Relaxed crystal structures

Ce3Pt3Sb4 (I-43d), relaxed in r2SCAN:
{"group": "I-43d", "cell": {"a": 9.832}, "sites": [["Ce", "12a", 0.375, 0, 0.25], ["Pt", "12b", 0.875, 0, 0.25], ["Sb", "16c", 0.0838, 0.0838, 0.0838]]}

CeTh3O8 (R-3m), relaxed in r2SCAN:
{"group": "R-3m", "cell": {"a": 3.937, "c": 38.479}, "sites": [["Ce", "3a", 0, 0, 0], ["Th", "3b", 0, 0, 0.5], ["Th", "6c", 0, 0, 0.2513], ["O", "6c", 0, 0, 0.0609], ["O", "6c", 0, 0, 0.1879], ["O", "6c", 0, 0, 0.3136], ["O", "6c", 0, 0, 0.4366]]}

Ba4Ce2In2O11 (Pm), relaxed in r2SCAN:
{"group": "Pm", "cell": {"a": 6.066, "b": 8.785, "c": 6.09, "beta": 90.22}, "sites": [["Ba", "1a", 0, 0, 0], ["Ba", "1a", 0.5037, 0, 0.532], ["Ba", "1b", 0.0001, 0.5, 0.0348], ["Ba", "1b", 0.5013, 0.5, 0.5165], ["Ce", "2c", 0.5001, 0.254, 0.0252], ["In", "2c", -0.0003, 0.2285, 0.511], ["O", "1a", -0.0213, 0, 0.4314], ["O", "1a", 0.507, 0, 0.088], ["O", "1b", 0.4823, 0.5, 0.9532], ["O", "2c", 0.2451, 0.2178, 0.7645], ["O", "2c", 0.244, 0.2999, 0.284], ["O", "2c", 0.7564, 0.3074, 0.2839], ["O", "2c", 0.7613, 0.2341, 0.7691]]}

Ce3Pt3Bi4 (I-43d), relaxed in r2SCAN:
{"group": "I-43d", "cell": {"a": 10.098}, "sites": [["Ce", "12a", 0.375, 0, 0.25], ["Pt", "12b", 0.875, 0, 0.25], ["Bi", "16c", 0.0853, 0.0853, 0.0853]]}

Ce3Pt3Bi4 (I-43d), no spin, relaxed in r2SCAN:
{"group": "I-43d", "cell": {"a": 10.017}, "sites": [["Ce", "12a", 0.375, 0, 0.25], ["Pt", "12b", 0.875, 0, 0.25], ["Bi", "16c", 0.087, 0.087, 0.087]]}
